Relaxed point defects in AgCuInGaTe4 (I-4)

Each is one defect in a periodic cell, named by the atoms that it adds and removes. Nearby atoms may have rearranged, and its site needn't be the most stable one. Unless it was free, the lattice is the bulk crystal's, which may come from another functional.

One interstitial Be atom (Ag16BeCu16Ga16In16Te64, charge +1, atomic moments summing to 0.6 μB), relaxed in r2SCAN+rVV10:
129
Lattice="0 -12.5116 -12.2502 -12.5116 0 -12.2502 12.5116 0 -12.2502" pbc="T T T"
In -3.105 -12.454 -33.61
Te 1.387 -10.848 -32.166
Ga -0.008 -12.462 -30.623
Ag 3.091 -9.344 -30.592
Te -1.636 -11.074 -29.095
Te 4.635 -11.072 -29.093
Te 1.573 -7.625 -29.071
Cu -3.145 -12.505 -27.596
Cu 3.098 -12.456 -27.587
In -0.03 -9.36 -27.547
Cu -3.183 -6.236 -27.456
Cu 3.104 -6.235 -27.549
Te -4.568 -11.023 -26.084
Te 1.702 -10.975 -26.034
Te 7.987 -10.973 -26.04
Te -1.749 -7.759 -26
Te 4.516 -7.735 -26.035
Te 1.727 -4.713 -26.03
Ag -6.285 -12.488 -24.481
Ag -0.025 -12.496 -24.496
Ag 6.258 -12.483 -24.494
Ga -3.157 -9.437 -24.546
Ga 3.117 -9.357 -24.505
Ag 0.042 -6.282 -24.502
Ga -2.903 -3.005 -24.523
Ag -6.405 -6.407 -24.44
Be -5.344 -4.51 -23.291
Te -7.798 -10.76 -22.973
Te -1.537 -10.778 -22.974
Te 4.732 -10.771 -22.977
Te 10.98 -10.759 -22.965
Te -4.785 -8.084 -22.994
Te 7.758 -7.946 -22.972
Te 4.735 -4.492 -22.967
Te -1.355 -4.44 -23.003
Te 1.535 -1.654 -22.981
Te 1.519 -7.976 -22.943
In -3.377 -5.955 -21.738
Cu 6.244 -9.358 -21.457
In -9.385 -12.47 -21.416
In -3.146 -12.501 -21.44
In 3.088 -12.462 -21.448
Cu -6.283 -9.428 -21.406
Cu -0.107 -9.295 -21.437
In 3.124 -6.218 -21.441
Cu 0.09 -3.05 -21.423
In -9.459 -6.349 -21.298
Te -1.572 -7.656 -20.13
Te 1.34 -10.833 -19.959
Te -4.837 -10.877 -19.89
Te 7.633 -10.848 -19.906
Te -7.627 -7.883 -19.875
Te 4.853 -7.848 -19.926
Te 11.082 -7.849 -19.909
Te 1.428 -4.599 -19.902
Te 7.654 -4.603 -19.903
Te -1.376 -1.599 -19.91
Te 4.854 -1.59 -19.914
Te -4.922 -4.555 -19.82
Ag -3.08 -9.238 -18.47
Ga -0.095 -6.232 -18.494
Ga -6.264 -12.486 -18.371
Ga -0.025 -12.464 -18.408
Ga 6.23 -12.51 -18.417
Ag 3.086 -9.347 -18.407
Ga 6.255 -6.235 -18.385
Ag 9.347 -9.329 -18.334
Ga -6.294 -6.218 -18.31
Ga 12.443 -6.233 -18.336
Ag -3.121 -3.054 -18.348
Ag 3.144 -3.083 -18.341
Ag 9.382 -3.109 -18.343
Te 4.611 -11.086 -16.903
Te -1.641 -11.02 -16.914
Te 1.534 -7.615 -16.931
Te -1.638 -4.835 -16.872
Te -4.685 -1.375 -16.854
Te -4.652 -7.648 -16.844
Te 7.849 -7.605 -16.799
Te -7.923 -4.808 -16.822
Te 4.647 -4.83 -16.836
Te 10.846 -4.823 -16.763
Te 1.595 -1.369 -16.848
Te 7.858 -1.384 -16.825
Cu 3.119 -12.481 -15.352
Cu -3.135 -12.422 -15.375
Cu 3.053 -6.232 -15.394
In -0.043 -3.099 -15.353
In -6.269 -9.356 -15.296
In 6.231 -9.392 -15.347
In -0.021 -9.338 -15.346
Cu -3.142 -6.23 -15.333
In -6.282 -3.099 -15.302
In 6.234 -3.097 -15.3
Te 4.448 -7.773 -13.875
Te 10.846 -1.392 -13.892
Te 1.711 -10.963 -13.833
Te -1.735 -7.731 -13.801
Te -4.542 -4.723 -13.808
Te 1.69 -4.722 -13.837
Te -8.005 -1.466 -13.804
Te -1.747 -1.486 -13.808
Te 4.519 -1.441 -13.816
Te 7.95 -4.654 -13.603
Ga 3.055 -3.04 -12.357
Ga 3.096 -9.371 -12.264
Ga -3.135 -9.339 -12.252
Ga -9.381 -3.086 -12.251
Ga -3.153 -3.098 -12.268
Ag 0.017 -12.443 -12.24
Ag -6.267 -6.214 -12.243
Ag -0.026 -6.207 -12.25
Te 7.846 -1.701 -10.771
Te 1.483 -7.945 -10.737
Te -1.547 -4.504 -10.724
Te 4.609 -4.543 -10.74
Te -4.762 -1.701 -10.723
Te 1.494 -1.715 -10.715
Cu 6.297 -3.177 -9.333
Cu -0.021 -9.342 -9.191
In -3.149 -6.226 -9.182
Cu -6.259 -3.105 -9.184
Cu -0.029 -3.122 -9.191
Te 4.871 -1.612 -7.77
Te -1.418 -1.608 -7.666
Te 1.359 -4.614 -7.636
Ag 3.154 -3.081 -6.167
Te 1.615 -1.362 -4.647
In 0.045 -3.097 -3.088

One interstitial N atom (Ag6Cu6Ga6In6NTe24, charge -3), loosely relaxed in r2SCAN+rVV10:
49
Lattice="3.1279 -9.3837 -6.1251 3.1279 9.3837 -6.1251 9.3837 -3.1279 6.1251" pbc="T T T"
Cu 6.289 -3.156 -9.115
Te 11.062 -1.453 -7.861
Te 4.773 4.656 -7.758
Te 7.673 1.631 -7.726
Te 7.585 -4.755 -7.587
Te 4.876 -1.569 -7.642
Ag 9.276 -2.935 -6.392
Ga 6.136 6.239 -6.151
Ga 12.432 -0.034 -6.093
Ga 6.257 0.1 -6.128
Ga 6.359 -6.689 -5.982
Ag 3.457 -3.068 -5.841
Te 8.564 -7.77 -4.675
Te 10.894 -4.4 -4.659
Te 14.2 -1.401 -4.662
Te 7.842 4.878 -4.66
Te 7.805 -1.396 -4.617
Te 4.562 1.444 -4.616
Te 10.849 1.412 -4.578
Te 4.557 7.637 -4.598
Te 4.878 -4.95 -4.501
N 10.724 -7.597 -4.275
In 6.299 -9.11 -3.514
Cu 3.13 -6.21 -3.116
Cu 9.378 -0.061 -3.119
Cu 2.921 0.165 -3.074
In 6.183 3.201 -3.114
Cu 10.047 -6.237 -2.956
In 12.616 -2.99 -3.03
In 12.353 3.253 -2.994
Cu 9.39 6.21 -3.034
In 6.281 -3.108 -2.915
Te 8.139 -4.86 -1.697
Te 7.92 1.515 -1.715
Te 1.521 1.714 -1.671
Te 4.301 -1.507 -1.643
Te 10.771 -1.493 -1.509
Te 10.563 4.619 -1.435
Te 10.91 -7.683 -1.033
Ag 6.378 -0.34 -0.364
Ag 6.301 -6.205 -0.094
Ga 9.427 -3.263 -0.056
Ag 12.456 0.103 0.002
Ga 8.723 2.683 0.551
Te 7.762 -1.923 1.415
Te 11.011 -4.57 1.564
Te 10.993 1.809 1.581
In 8.914 0.3 2.861
Ag 9.375 -3.205 5.888

One interstitial N atom (Ag6Cu6Ga6In6NTe24, charge -1), loosely relaxed in r2SCAN+rVV10:
49
Lattice="3.1279 -9.3837 -6.1251 3.1279 9.3837 -6.1251 9.3837 -3.1279 6.1251" pbc="T T T"
Cu 6.366 -3.012 -9.081
Te 4.97 4.685 -7.819
Te 4.822 -1.598 -7.673
Te 11.146 -1.595 -7.684
Te 7.67 1.58 -7.671
Te 7.752 -4.622 -7.606
Ag 3.383 3.042 -6.377
Ga 6.194 -6.264 -6.246
Ag 9.49 -3.1 -6.116
Ga 6.284 -0.057 -6.124
Ag 9.347 3.117 -6.109
Te 7.854 -7.594 -4.655
Te 4.642 -4.848 -4.658
Te 7.889 -1.462 -4.603
Te 14.101 -1.429 -4.602
Te 4.611 1.292 -4.648
Te 10.862 1.391 -4.569
Te 7.82 4.839 -4.577
Te 4.67 7.719 -4.58
Te 10.866 -4.829 -4.516
Te 2.319 4.547 -4.373
Cu 3.198 -6.324 -3.156
In 6.135 3.106 -3.158
In 6.317 -9.345 -3.108
In 6.172 -3.091 -3.076
Cu 9.3 0.015 -3.06
Cu 2.963 0.076 -3.068
Cu 9.271 -6.183 -3.048
In 12.453 -3.071 -3.012
In 12.433 3.138 -3.011
Cu 9.383 6.08 -2.938
Te 4.425 -1.461 -1.582
Te 7.773 1.478 -1.628
Te 1.512 1.607 -1.624
Te 10.712 -7.689 -1.538
Te 7.881 -4.688 -1.524
Te 10.727 -1.442 -1.49
Te 10.683 4.534 -1.333
Ag 12.482 6.221 -0.052
Ga 9.382 -9.355 0.009
Ag 12.47 -6.218 0.008
Ga 3.107 -3.11 -0.005
Ga 9.304 -3.082 0.019
Ag 6.18 -0.079 0.014
Ga 9.132 2.864 0.136
N 9.739 1.374 1.096
Te 10.898 -4.527 1.535
Te 7.635 -1.824 1.587
In 9.185 0.207 2.802

One interstitial N atom (Ag6Cu6Ga6In6NTe24, charge +1), loosely relaxed in r2SCAN+rVV10:
49
Lattice="3.1279 -9.3837 -6.1251 3.1279 9.3837 -6.1251 9.3837 -3.1279 6.1251" pbc="T T T"
Cu 6.207 -3.166 -9.182
Cu 6.381 2.811 -8.921
Te 4.781 -1.657 -7.681
Te 8.511 1.903 -7.723
Te 4.905 4.618 -7.662
Te 7.6 -4.66 -7.633
Te 11.283 -1.773 -7.626
N 6.585 1.753 -7.282
Ga 5.986 0.214 -6.294
Ag 9.313 -3.059 -6.171
Ga 6.219 -6.299 -6.088
Ag 3.13 -3.197 -6.067
Ag 3.138 9.317 -6.094
Te 7.726 -1.258 -4.807
Te 10.832 -4.841 -4.664
Te 7.922 -7.688 -4.625
Te 10.922 1.347 -4.603
Te 4.567 -4.955 -4.494
Te 14.176 -1.482 -4.519
Te 4.467 1.426 -4.535
Te 7.822 4.845 -4.542
Te 4.65 7.603 -4.543
In 6.238 -3.044 -3.157
Cu 9.278 -0.041 -3.177
In 6.492 -9.624 -3.128
Cu 9.396 -6.265 -3.094
In 12.446 -3.185 -3.078
In 6.166 3.092 -3.065
Cu 3.053 -0.037 -3.008
Te 8.1 -4.569 -1.652
Te 10.813 -1.422 -1.625
Te 7.975 1.52 -1.61
Te 10.779 -7.766 -1.533
Te 4.539 -1.497 -1.527
Te 1.673 1.49 -1.502
Te 10.849 4.673 -1.538
Ag 6.324 -0.009 -0.052
Ga 9.469 -9.427 0.018
Ga 3.142 -3.124 -0.01
Ga 9.476 -3.023 -0.036
Ag 12.485 0.065 -0.026
Ga 9.344 3.121 -0.028
Ag 6.657 -5.865 0.282
Te 10.997 -4.529 1.514
Te 7.799 -1.724 1.511
Te 10.95 1.732 1.524
Cu 6.379 -3.231 3.01
In 9.436 -6.3 3.054
In 9.377 -0.003 3.073

One interstitial N atom (Ag6Cu6Ga6In6NTe24, charge -2, atomic moments summing to 0.7 μB), loosely relaxed in r2SCAN+rVV10:
49
Lattice="3.1279 -9.3837 -6.1251 3.1279 9.3837 -6.1251 9.3837 -3.1279 6.1251" pbc="T T T"
Cu 6.306 -3.147 -9.148
Te 11.071 -1.462 -7.85
Te 4.781 4.653 -7.769
Te 4.901 -1.57 -7.661
Te 7.674 1.628 -7.725
Te 7.584 -4.74 -7.605
Ag 9.26 -2.929 -6.41
Ga 6.166 6.206 -6.169
Ga 12.422 -0.028 -6.098
Ga 6.263 0.091 -6.127
Ga 6.299 -6.637 -6.049
Ag 3.436 -3.022 -5.884
Te 14.188 -1.408 -4.672
Te 8.401 -7.709 -4.642
Te 10.868 -4.405 -4.63
Te 7.838 -1.379 -4.604
Te 4.591 1.435 -4.605
Te 10.858 1.416 -4.573
Te 7.846 4.865 -4.645
Te 4.57 7.638 -4.648
Te 4.813 -4.958 -4.549
N 10.67 -7.612 -4.292
In 6.256 -9.168 -3.456
Cu 3.12 -6.23 -3.115
Cu 9.39 -0.033 -3.089
In 6.198 3.193 -3.095
Cu 9.974 -6.259 -2.984
In 6.316 -3.168 -3.032
In 12.612 -2.977 -3.003
Cu 3.012 0.097 -3.049
In 12.354 3.255 -2.989
Cu 9.383 6.198 -3.014
Te 7.939 1.529 -1.678
Te 1.552 1.671 -1.711
Te 8.131 -4.825 -1.61
Te 4.423 -1.578 -1.641
Te 10.787 -1.464 -1.483
Te 10.567 4.614 -1.434
Te 10.946 -7.721 -1.086
Ag 6.366 -0.267 -0.3
Ag 6.279 -6.225 -0.072
Ga 9.454 -3.202 -0.005
Ag 12.494 0.115 0.024
Ga 8.703 2.693 0.579
Te 7.743 -1.895 1.453
Te 11.013 -4.569 1.575
Te 10.993 1.819 1.57
In 8.936 0.299 2.815
Ag 9.372 -3.195 5.849

One interstitial N atom (Ag6Cu6Ga6In6NTe24, atomic moments summing to 0.7 μB), loosely relaxed in r2SCAN+rVV10:
49
Lattice="3.1279 -9.3837 -6.1251 3.1279 9.3837 -6.1251 9.3837 -3.1279 6.1251" pbc="T T T"
Cu 6.447 -2.908 -9.188
Te 7.711 -4.603 -7.662
Te 4.829 -1.628 -7.715
Te 11.142 -1.584 -7.678
Te 7.662 1.603 -7.664
Te 4.905 4.676 -7.71
Ag 3.385 2.867 -6.372
Ga 6.152 -6.221 -6.249
Ga 6.305 -0.082 -6.159
Ag 9.459 -3.102 -6.15
Ag 9.33 3.118 -6.079
Ga 6.25 6.281 -6.093
Te 7.842 -7.57 -4.708
Te 4.588 -4.842 -4.64
Te 7.887 -1.469 -4.603
Te 14.106 -1.399 -4.6
Te 4.677 1.242 -4.596
Te 10.856 1.396 -4.558
Te 4.728 7.853 -4.639
Te 10.83 -4.839 -4.535
Te 7.813 4.832 -4.536
Te 2.436 4.589 -4.425
In 6.357 -9.282 -3.076
Cu 3.138 -6.282 -3.092
Cu 9.227 -6.179 -3.066
In 6.159 -3.092 -3.087
In 12.473 -3.103 -3.07
Cu 2.955 0.043 -3.092
Cu 9.32 -0.005 -3.062
In 6.193 3.068 -3.089
In 12.425 3.134 -2.994
Cu 9.377 6.068 -2.901
Te 1.529 1.676 -1.728
Te 10.665 -7.686 -1.563
Te 4.409 -1.483 -1.589
Te 7.853 1.444 -1.553
Te 7.841 -4.71 -1.533
Te 10.721 -1.518 -1.522
Te 10.702 4.543 -1.294
Ga 9.366 -9.345 0.02
Ag 12.461 -6.236 -0.043
Ga 9.296 -3.142 0.003
Ag 6.158 -0.086 -0.003
Ga 9.178 2.876 0.212
N 9.855 1.467 1.314
Te 10.897 -4.563 1.525
Te 7.592 -1.877 1.547
In 9.066 0.132 2.802
Ag 9.357 -3.061 6.005

One interstitial Co atom (Ag6CoCu6Ga6In6Te24, charge +3, atomic moments summing to 1.9 μB), loosely relaxed in r2SCAN+rVV10:
49
Lattice="3.1279 -9.3837 -6.1251 3.1279 9.3837 -6.1251 9.3837 -3.1279 6.1251" pbc="T T T"
Cu 6.314 -3.119 -9.157
Cu 6.255 3.14 -9.146
Te 11.088 -1.591 -7.681
Te 7.682 -4.608 -7.614
Te 4.849 -1.66 -7.639
Te 7.666 1.622 -7.646
Te 4.818 4.6 -7.618
Ga 6.276 -0.013 -6.15
Ag 3.163 -9.33 -6.111
Ga 6.263 -6.25 -6.13
Ag 3.151 -3.167 -6.1
Ag 9.389 -3.047 -6.103
Ag 9.373 3.086 -6.067
Ga 6.241 6.253 -6.137
Te 7.879 -7.679 -4.617
Te 4.637 -4.883 -4.567
Te 14.164 -1.34 -4.605
Te 4.612 1.361 -4.606
Te 7.881 4.859 -4.59
Te 4.618 7.657 -4.601
Te 10.853 -4.781 -4.549
Te 7.862 -1.38 -4.545
Te 10.885 1.365 -4.548
In 6.148 3.183 -3.157
In 6.231 -9.368 -3.093
Cu 9.379 -6.283 -3.101
In 6.245 -3.139 -3.079
In 12.65 -3.143 -3.138
Cu 3.15 -0.03 -3.051
In 12.51 3.086 -3.054
Cu 9.339 6.289 -3.066
Cu 9.381 -0.004 -3.004
Te 7.92 -4.851 -1.569
Te 1.758 1.509 -1.552
Te 10.849 4.853 -1.585
Te 10.775 -7.731 -1.525
Te 10.747 -1.619 -1.528
Te 4.557 -1.517 -1.511
Te 8.015 1.605 -1.532
Ga 9.364 -9.369 -0.025
Ga 9.39 -3.347 -0.032
Ag 6.308 0.01 -0.02
Ag 12.437 -0.03 0.017
Ga 9.366 3.357 -0.047
Co 9.401 -0.002 0.117
Te 7.851 -1.75 1.489
Te 10.925 1.799 1.491
Te 11.037 -4.591 1.577
In 9.393 0.028 3.142

One interstitial Co atom (Ag6CoCu6Ga6In6Te24, charge +1, atomic moments summing to 1.9 μB), loosely relaxed in r2SCAN+rVV10:
49
Lattice="3.1279 -9.3837 -6.1251 3.1279 9.3837 -6.1251 9.3837 -3.1279 6.1251" pbc="T T T"
Cu 6.266 -3.104 -9.163
Cu 6.24 3.148 -9.176
Te 7.636 -4.683 -7.678
Te 4.852 -1.587 -7.668
Te 11.124 -1.605 -7.702
Te 7.648 1.625 -7.668
Te 4.848 4.649 -7.639
Ag 9.259 -3.014 -6.271
Ag 3.16 3.056 -6.174
Ga 6.248 -6.256 -6.097
Ag 3.16 -3.085 -6.105
Ag 15.611 -3.146 -6.093
Ga 6.252 0.022 -6.124
Ga 12.473 -0.008 -6.121
Ag 9.365 3.128 -6.138
Te 7.885 -7.653 -4.575
Te 4.631 -4.849 -4.58
Te 10.836 -4.678 -4.631
Te 7.842 -1.401 -4.583
Te 14.137 -1.368 -4.599
Te 4.621 1.374 -4.572
Te 10.886 1.42 -4.598
Te 7.857 4.834 -4.593
Te 4.641 7.658 -4.581
Co 11.74 -6.979 -3.959
In 6.242 -9.372 -3.063
Cu 9.441 -6.209 -3.075
In 6.251 -3.141 -3.054
Cu 9.394 -0.018 -3.103
In 6.235 3.117 -3.092
Cu 9.369 6.206 -3.06
In 12.534 -3.043 -3.022
Cu 3.132 -0.033 -3.038
In 12.498 3.109 -3.04
Te 7.965 1.478 -1.591
Te 10.846 -7.749 -1.538
Te 7.979 -4.768 -1.537
Te 4.556 -1.52 -1.513
Te 10.744 -1.507 -1.519
Te 1.741 1.459 -1.482
Te 10.772 4.727 -1.505
Ga 9.354 3.081 -0.067
Ga 9.389 -3.172 0.007
Ga 3.13 -3.117 0.012
Ag 6.284 0.01 0.025
Te 7.746 -1.788 1.53
Te 10.991 -4.553 1.568
Te 11.066 1.686 1.56
In 9.435 -0.153 3.043

One interstitial Co atom (Ag6CoCu6Ga6In6Te24, charge -1), relaxed in r2SCAN+rVV10:
49
Lattice="3.1279 -9.3837 -6.1251 3.1279 9.3837 -6.1251 9.3837 -3.1279 6.1251" pbc="T T T"
Cu 6.245 3.132 -9.177
Cu 6.398 -3.052 -9.061
Te 11.139 -1.565 -7.691
Te 4.815 4.631 -7.659
Te 7.719 -4.675 -7.606
Te 4.88 -1.585 -7.636
Te 7.668 1.63 -7.647
Ga 6.205 -6.271 -6.153
Ag 9.432 -3.089 -6.184
Ag 3.17 -3.068 -6.082
Ga 6.275 0.006 -6.1
Ga 6.208 6.256 -6.118
Te 7.891 -7.658 -4.666
Te 4.632 -4.854 -4.58
Te 7.863 -1.461 -4.6
Te 14.139 -1.384 -4.596
Te 4.595 1.346 -4.582
Te 10.875 1.381 -4.592
Te 7.812 4.83 -4.595
Te 4.643 7.705 -4.578
Te 10.924 -4.76 -4.519
Co 12.093 -6.942 -3.881
Cu 9.426 -6.297 -3.161
In 6.278 -9.333 -3.096
Cu 9.385 -0.07 -3.119
In 6.208 3.08 -3.098
In 6.22 -3.118 -3.03
In 12.528 -3.061 -3.004
Cu 3.028 0.015 -3.029
In 12.429 3.121 -3.021
Cu 9.325 6.172 -3.034
Te 7.954 1.458 -1.653
Te 7.958 -4.784 -1.598
Te 1.602 1.573 -1.588
Te 10.787 -7.625 -1.508
Te 4.464 -1.502 -1.534
Te 10.73 -1.512 -1.482
Te 10.679 4.671 -1.468
Ga 9.424 -9.324 -0.027
Ag 6.27 -6.236 0.008
Ga 9.33 -3.198 -0.01
Ag 12.494 -0.058 -0.008
Ag 6.3 -0.044 -0.044
Ga 9.34 2.945 0.037
Ag 12.462 6.229 -0.039
Te 7.688 -1.855 1.514
Te 10.944 -4.555 1.572
Te 11.266 1.816 1.592
In 9.303 0.036 2.867

One interstitial Co atom (Ag6CoCu6Ga6In6Te24, atomic moments summing to 1.1 μB), relaxed in r2SCAN+rVV10:
49
Lattice="3.1279 -9.3837 -6.1251 3.1279 9.3837 -6.1251 9.3837 -3.1279 6.1251" pbc="T T T"
Cu 6.252 -3.1 -9.171
Cu 6.244 3.13 -9.183
Te 7.642 -4.666 -7.669
Te 4.849 -1.592 -7.666
Te 11.11 -1.599 -7.681
Te 7.656 1.622 -7.656
Te 4.849 4.653 -7.661
Ag 9.307 -3.076 -6.223
Ag 3.2 2.998 -6.212
Ga 6.236 -6.256 -6.118
Ag 3.169 -3.072 -6.075
Ag 15.621 -3.123 -6.112
Ga 6.263 0 -6.116
Ga 12.483 0.018 -6.122
Ga 6.24 6.269 -6.11
Te 7.882 -7.661 -4.607
Te 4.636 -4.852 -4.574
Te 10.872 -4.734 -4.586
Te 7.848 -1.427 -4.582
Te 14.117 -1.38 -4.588
Te 4.63 1.349 -4.563
Te 10.861 1.403 -4.579
Te 7.839 4.829 -4.599
Te 4.635 7.678 -4.576
Co 11.933 -7.051 -3.979
In 6.255 -9.363 -3.069
Cu 9.457 -6.295 -3.117
Cu 9.357 -0.016 -3.087
In 6.227 3.111 -3.079
Cu 9.335 6.21 -3.06
In 6.241 -3.137 -3.028
In 12.503 -3.061 -3.019
Cu 3.088 -0.014 -3.028
In 12.47 3.118 -3.039
Te 7.993 -4.775 -1.574
Te 7.971 1.515 -1.577
Te 10.792 -7.696 -1.461
Te 4.525 -1.503 -1.513
Te 10.72 -1.512 -1.513
Te 1.689 1.523 -1.531
Te 10.761 4.754 -1.516
Ag 6.267 -6.241 -0.02
Ga 9.35 -3.174 0.012
Ag 6.303 -0.005 0.004
Ga 9.399 3.104 -0.031
Te 7.73 -1.796 1.543
Te 11.169 1.7 1.471
Te 10.968 -4.541 1.573
In 9.366 -0.035 3.026

One interstitial Co atom (Ag6CoCu6Ga6In6Te24, charge +2, atomic moments summing to 2.7 μB), loosely relaxed in r2SCAN+rVV10:
49
Lattice="3.1279 -9.3837 -6.1251 3.1279 9.3837 -6.1251 9.3837 -3.1279 6.1251" pbc="T T T"
In 9.351 0 -9.195
Cu 6.307 -3.129 -9.147
Cu 6.236 3.131 -9.144
Te 11.073 -1.6 -7.66
Te 7.661 -4.629 -7.6
Te 4.843 -1.66 -7.629
Te 7.639 1.598 -7.648
Te 4.813 4.597 -7.606
Ag 3.156 -9.336 -6.117
Ga 6.256 -6.276 -6.101
Ag 3.142 -3.2 -6.115
Ag 9.354 -3.056 -6.093
Ga 6.258 -0.018 -6.12
Ga 12.479 -0.003 -6.121
Ag 9.352 3.062 -6.08
Ga 6.233 6.238 -6.11
Te 7.879 -7.721 -4.62
Te 4.637 -4.895 -4.56
Te 14.148 -1.361 -4.596
Te 4.597 1.369 -4.602
Te 7.866 4.831 -4.583
Te 4.612 7.652 -4.597
Te 10.844 -4.774 -4.533
Te 7.841 -1.383 -4.521
Te 10.877 1.362 -4.54
Cu 9.368 -6.306 -3.108
In 6.237 -3.157 -3.051
In 12.625 -3.136 -3.096
Cu 3.145 -0.044 -3.053
In 6.141 3.166 -3.126
Cu 9.302 6.274 -3.052
Cu 9.37 -0.007 -2.987
In 12.501 3.076 -3.029
Te 7.922 -4.866 -1.564
Te 1.76 1.502 -1.553
Te 10.839 4.844 -1.583
Te 10.756 -7.761 -1.527
Te 10.719 -1.629 -1.503
Te 4.543 -1.537 -1.503
Te 8.02 1.623 -1.518
Ga 9.375 -3.369 0
Ag 6.326 -0.017 -0.036
Ag 12.413 -0.022 0.021
Ga 9.361 3.372 -0.016
Co 9.371 -0.004 0.158
Te 7.838 -1.778 1.505
Te 10.905 1.8 1.508
Te 11.034 -4.621 1.579
In 9.38 0.006 3.155

One interstitial Fe atom (Ag6Cu6FeGa6In6Te24, charge +2, atomic moments summing to 3.7 μB), loosely relaxed in r2SCAN+rVV10:
49
Lattice="3.1279 -9.3837 -6.1251 3.1279 9.3837 -6.1251 9.3837 -3.1279 6.1251" pbc="T T T"
In 9.364 0.007 -9.193
Cu 6.252 3.145 -9.157
Cu 6.324 -3.104 -9.131
Te 11.085 -1.59 -7.663
Te 7.659 1.618 -7.665
Te 7.671 -4.626 -7.604
Te 4.859 -1.634 -7.622
Te 4.837 4.624 -7.626
Ag 3.159 -9.334 -6.123
Ga 6.264 -6.27 -6.103
Ag 3.145 -3.185 -6.131
Ag 9.361 -3.049 -6.101
Ga 6.276 0.019 -6.124
Ga 12.493 0.005 -6.126
Ag 9.381 3.092 -6.119
Ga 6.242 6.262 -6.112
Te 7.888 -7.725 -4.636
Te 4.645 -4.881 -4.579
Te 10.855 -4.775 -4.553
Te 14.163 -1.35 -4.604
Te 4.599 1.391 -4.614
Te 10.887 1.383 -4.566
Te 7.88 4.838 -4.607
Te 4.624 7.669 -4.6
Te 7.851 -1.367 -4.535
Cu 9.381 -6.312 -3.128
In 12.657 -3.153 -3.132
In 6.239 -3.142 -3.072
Cu 3.15 -0.029 -3.064
In 12.518 3.085 -3.052
In 6.139 3.193 -3.144
Cu 9.296 6.272 -3.054
Cu 9.392 0.001 -3.009
Te 7.947 -4.84 -1.604
Te 1.766 1.508 -1.558
Te 10.851 4.85 -1.609
Te 10.771 -7.761 -1.545
Te 10.753 -1.603 -1.511
Te 4.549 -1.526 -1.522
Te 8.03 1.628 -1.538
Ag 6.349 -0.018 -0.058
Ga 9.383 -3.356 -0.024
Ag 12.423 0.028 0.01
Ga 9.382 3.382 -0.039
Fe 9.392 0.002 0.238
Te 7.81 -1.803 1.482
Te 10.939 1.843 1.503
Te 11.041 -4.6 1.559
In 9.385 -0.004 3.15

One interstitial Fe atom (Ag6Cu6FeGa6In6Te24, charge +4, atomic moments summing to 3.7 μB), relaxed in r2SCAN+rVV10:
49
Lattice="3.1279 -9.3837 -6.1251 3.1279 9.3837 -6.1251 9.3837 -3.1279 6.1251" pbc="T T T"
Cu 6.243 -3.14 -9.194
In 9.133 0.005 -9.161
Cu 6.227 3.124 -9.156
Te 7.691 -4.634 -7.706
Te 4.836 -1.644 -7.682
Te 4.837 4.643 -7.656
Te 11.054 -1.573 -7.625
Te 7.609 1.678 -7.567
Ga 6.187 -6.174 -6.252
Ag 3.193 -3.08 -6.051
Ag 15.605 -3.14 -6.091
Ga 6.198 -0.013 -6.132
Ag 3.148 3.125 -6.125
Ag 9.37 3.167 -6.064
Ag 9.307 -3.207 -6.029
Ga 12.486 -0.001 -5.955
Te 4.617 -4.909 -4.574
Te 10.873 -4.904 -4.575
Te 7.868 -1.378 -4.606
Te 4.605 1.385 -4.583
Te 4.601 7.606 -4.619
Te 7.797 -7.711 -4.535
Te 14.129 -1.436 -4.53
Te 10.842 1.429 -4.529
Te 7.89 4.904 -4.54
Fe 9.361 -9.429 -3.145
Cu 9.381 -6.34 -3.055
In 12.47 -3.159 -3.056
In 6.258 -3.124 -3.123
Cu 3.157 -0.044 -3.057
In 6.27 3.096 -3.117
Cu 9.342 -0.004 -3.04
In 12.49 3.144 -3.034
Te 7.929 -4.808 -1.58
Te 10.806 -7.854 -1.528
Te 4.574 -1.523 -1.523
Te 10.786 -1.48 -1.535
Te 1.743 1.411 -1.496
Te 7.931 1.476 -1.515
Te 10.763 4.78 -1.523
Ga 9.458 -3.245 -0.159
Ga 3.156 -3.148 -0.026
Ga 9.348 3.128 -0.049
Ag 6.248 -0.014 0.073
Te 11.03 1.763 1.481
Te 10.981 -4.535 1.552
Te 7.831 -1.721 1.57
In 9.599 -0.019 3.033
Cu 6.258 -3.025 3.101

One interstitial Fe atom (Ag6Cu6FeGa6In6Te24, atomic moments summing to 2.1 μB), loosely relaxed in r2SCAN+rVV10:
49
Lattice="3.1279 -9.3837 -6.1251 3.1279 9.3837 -6.1251 9.3837 -3.1279 6.1251" pbc="T T T"
Cu 6.338 -3.057 -9.13
Te 7.671 -4.676 -7.656
Te 4.869 -1.584 -7.656
Te 11.106 -1.611 -7.702
Te 7.656 1.631 -7.67
Te 4.835 4.648 -7.661
Ag 9.33 -3.078 -6.203
Ag 3.163 3.043 -6.17
Ga 6.232 -6.262 -6.129
Ag 3.169 -3.085 -6.112
Ga 6.27 0.016 -6.118
Ga 12.467 -0.008 -6.128
Ga 6.236 6.257 -6.117
Te 7.905 -7.64 -4.625
Te 4.638 -4.846 -4.591
Te 10.933 -4.709 -4.582
Te 7.852 -1.422 -4.592
Te 14.142 -1.37 -4.611
Te 4.616 1.352 -4.575
Te 10.861 1.389 -4.583
Te 7.835 4.814 -4.609
Te 4.664 7.701 -4.583
Fe 11.929 -7.04 -3.785
In 6.279 -9.334 -3.079
Cu 3.12 -6.233 -3.066
Cu 9.424 -6.213 -3.128
Cu 9.367 -0.032 -3.091
In 6.224 3.098 -3.093
Cu 9.332 6.179 -3.062
In 6.224 -3.113 -3.048
In 12.549 -3.022 -2.999
Cu 3.08 -0.025 -3.048
In 12.462 3.117 -3.043
Te 7.956 -4.756 -1.587
Te 7.945 1.474 -1.595
Te 4.504 -1.508 -1.522
Te 10.726 -1.506 -1.499
Te 1.691 1.501 -1.534
Te 10.724 4.708 -1.514
Te 10.72 -7.657 -1.448
Ag 6.27 -6.258 -0.021
Ga 9.346 -3.19 0
Ag 6.289 -0.041 0.008
Ga 9.363 3.017 -0.021
Ag 12.47 6.222 -0.013
Te 7.723 -1.833 1.534
Te 11.208 1.797 1.503
Te 10.968 -4.557 1.558
In 9.375 -0.072 3.005
